Relaxed structures from a DFT study of perovskite BaZrO3; (111) film at 0% biaxial strain

They can include metastable forms, forms that only their symmetry keeps from distorting, and reference structures, such as a clean host or a free molecule. Many lattices were held, and may come from another functional. Learned potentials proposed many of the starting structures, and made any amorphous part.

A crystal, started in the perovskite structure (BaZrO3), loosely relaxed in PBEsol while clamped as a (111) film:
{"group": "C2/c", "cell": {"a": 10.223, "b": 5.909, "c": 5.906, "beta": 125.23}, "sites": [["Ba", "4e", 0, 0.2503, 0.75], ["O", "4e", 0, 0.2211, 0.25], ["O", "8f", 0.2354, 0.4895, 0.225], ["Zr", "4d", 0.25, 0.25, 0.5]]}

A crystal, started in the perovskite structure (BaZrO3), relaxed in PBEsol while clamped as a (111) film:
{"group": "P-1", "cell": {"a": 5.897, "b": 5.909, "c": 5.909, "alpha": 60.0, "beta": 60.15, "gamma": 60.14}, "sites": [["Ba", "2i", 0.2499, 0.2497, 0.2504], ["O", "2i", 0.2248, 0.2752, 0.7307], ["O", "2i", 0.2476, 0.7586, 0.7414], ["O", "2i", 0.2776, 0.767, 0.2225], ["Zr", "1a", 0, 0, 0], ["Zr", "1h", 0.5, 0.5, 0.5]]}

A crystal, started in the perovskite structure (BaZrO3), relaxed in r2SCAN+rVV10 while clamped as a (111) film:
{"group": "P-1", "cell": {"a": 5.928, "b": 5.931, "c": 5.931, "alpha": 60.0, "beta": 60.04, "gamma": 60.04}, "sites": [["Ba", "2i", 0.25, 0.25, 0.25], ["O", "2i", 0.2383, 0.2617, 0.7393], ["O", "2i", 0.2483, 0.7527, 0.7473], ["O", "2i", 0.2633, 0.759, 0.2367], ["Zr", "1a", 0, 0, 0], ["Zr", "1h", 0.5, 0.5, 0.5]]}

A crystal, started in the perovskite structure (BaZrO3), relaxed in LDA while clamped as a (111) film:
{"group": "P-1", "cell": {"a": 5.847, "b": 5.863, "c": 5.863, "alpha": 60.0, "beta": 60.21, "gamma": 60.21}, "sites": [["Ba", "2i", 0.25, 0.2496, 0.2504], ["O", "2i", 0.2203, 0.2796, 0.7276], ["O", "2i", 0.2494, 0.7582, 0.7418], ["O", "2i", 0.2802, 0.7718, 0.2199], ["Zr", "1a", 0, 0, 0], ["Zr", "1h", 0.5, 0.5, 0.5]]}
